Relaxed surfaces of NpLiO4 (P21/c)

Miller indices refer to the conventional cell with roughly a = 6.1 Å, b = 5.1 Å, c = 6.0 Å, beta = 124.1°. A slab's termination, or an adsorbate's site, needn't be the most stable one. Unless it was free, the lattice is the bulk crystal's, which may come from another functional.

A (100) slab (6 Li, 6 Np and 24 O atoms), relaxed in r2SCAN+rVV10:
36
Lattice="5.0644 0 0 0 6.0001 0 0 0 30.4353" pbc="T T F"
Li 2.805 1.265 7.993
O 4.143 0.122 8.567
O 3.42 3.038 8.61
O 1.514 1.515 9.336
O 1.074 4.579 9.389
Np 0.006 0.005 10.145
Np 2.513 3.026 10.186
O 4.051 1.508 10.938
O 3.529 4.517 10.973
O 1.57 2.966 11.742
O 0.919 5.956 11.73
Li 5.018 1.687 12.69
Li 2.513 4.762 12.689
O 3.422 0.516 13.649
O 4.113 3.513 13.645
O 0.928 1.888 14.428
O 1.542 4.896 14.432
Np 2.502 0.43 15.223
Np 5.035 3.427 15.213
O 3.46 1.969 16.007
O 4.074 4.961 16.004
O 1.581 0.344 16.791
O 0.89 3.341 16.787
Li 2.486 2.171 17.745
Li 5.045 5.095 17.746
O 4.102 0.892 18.694
O 3.452 3.901 18.706
O 1.519 2.35 19.498
O 0.996 5.341 19.462
Np 5.045 0.831 20.249
Np 2.538 3.853 20.29
O 3.606 5.279 21.047
O 4.046 2.343 21.099
O 0.888 0.82 21.825
O 1.611 3.736 21.869
Li 0.273 2.592 22.443

A (011) slab (6 Li, 6 Np and 24 O atoms), relaxed in r2SCAN+rVV10:
36
Lattice="6.1 0 0 2.7273 7.0904 0 0 0 25.0341" pbc="T T F"
O 1.359 0.027 7.721
O 7.474 7.021 7.747
O 6.02 2.348 8.89
Np 4.493 3.525 8.938
O 2.96 4.69 8.926
O 5.692 4.88 8.868
O 3.26 2.183 8.998
Np 2.766 7.064 8.963
Li 5.829 7.075 8.955
Li 1.499 3.435 9.321
O 1.545 0.04 10.282
O 7.604 7.02 10.304
O 4.619 3.549 11.19
O 7.428 3.667 11.243
O 2.945 1.384 12.436
Np 1.686 0.072 12.517
Li 4.736 0.072 12.517
O 6.262 1.392 12.542
Li 3.05 3.617 12.517
Np 6.1 3.617 12.517
O 5.938 5.843 12.492
O 3.155 5.851 12.598
O 4.772 3.567 13.791
O 1.481 3.685 13.844
O 4.596 0.215 14.73
O 1.827 0.104 14.752
Li 4.601 3.799 15.713
O 2.84 5.051 16.036
Li 0.271 0.16 16.079
Np 3.334 0.171 16.071
O 3.14 2.544 16.109
Np 1.607 3.71 16.096
O 6.18 4.887 16.144
O 6.508 2.354 16.167
O 2.014 0.117 17.313
O 4.726 0.213 17.287

A (010) slab (6 Li, 6 Np and 24 O atoms), relaxed in r2SCAN+rVV10:
36
Lattice="5.6626 0 0 2.7246 5.3458 0 0 0 29.859" pbc="T T F"
O 4.274 0.64 7.69
O 2.81 3.692 7.679
Np 2.787 5.321 8.554
Li 4.034 2.505 8.757
O 5.746 1.738 9.434
O 4.251 4.74 9.493
O 7.092 4.404 10.185
O 2.838 2.022 10.253
Np 7.016 2.68 11.112
Li 5.535 5.344 11.088
O 1.301 0.95 12.048
O 5.538 3.312 11.976
O 2.668 3.614 12.736
O 4.172 0.637 12.772
Np 5.634 0.012 13.66
Li 4.156 2.679 13.668
O 4.159 4.733 14.55
O 5.661 1.757 14.588
O 2.797 2.06 15.309
O 7.024 4.43 15.27
Li 2.794 0.006 16.191
Np 6.996 2.685 16.199
O 1.306 0.941 17.123
O 5.534 3.31 17.087
O 2.663 3.623 17.811
O 4.176 0.639 17.883
Np 5.653 0.007 18.747
Li 4.173 2.671 18.771
O 4.2 4.694 19.606
O 5.73 1.731 19.674
O 2.888 2.067 20.366
O 7.108 4.411 20.425
Li 5.396 5.178 21.102
Np 1.425 2.648 21.305
O 1.448 1.019 22.18
O 5.636 3.313 22.169

A (100) slab (8 Li, 8 Np and 32 O atoms), relaxed in r2SCAN+rVV10 with the first 18 atoms held:
48
Lattice="5.0644 0 0 0 6.0001 0 0 0 35.4805" pbc="T T F"
O 0.949 1.879 14.439
O 1.583 4.879 14.439
Np 2.532 0.429 15.218
Np 0 3.429 15.218
O 3.481 1.979 15.996
O 4.115 4.979 15.996
O 1.626 0.336 16.796
O 0.906 3.336 16.796
Li 2.532 2.143 17.74
Li 0 5.143 17.74
O 4.158 0.95 18.684
O 3.438 3.95 18.684
O 1.583 2.308 19.484
O 0.949 5.308 19.484
Np 0 0.858 20.263
Np 2.532 3.858 20.263
O 4.115 2.407 21.041
O 3.481 5.407 21.041
Li 2.826 1.259 7.995
O 4.165 0.116 8.571
O 3.441 3.032 8.611
O 1.536 1.51 9.339
O 1.096 4.574 9.393
Np 0.028 0 10.149
Np 2.535 3.021 10.188
O 4.073 1.505 10.94
O 3.551 4.511 10.975
O 1.594 2.958 11.745
O 0.94 5.954 11.735
Li 5.039 1.692 12.69
Li 2.536 4.75 12.694
O 3.441 0.52 13.638
O 4.152 3.517 13.645
O 0.909 0.766 21.842
O 1.62 3.769 21.836
Li 0.003 2.536 22.787
Li 2.507 5.595 22.79
O 3.473 1.333 23.746
O 4.126 4.328 23.735
O 1.018 2.775 24.505
O 1.541 5.782 24.541
Np 2.56 1.286 25.331
Np 0.003 4.265 25.292
O 3.629 2.712 26.088
O 4.068 5.777 26.141
O 1.632 1.17 26.91
O 0.909 4.254 26.869
Li 0.294 0.027 27.485
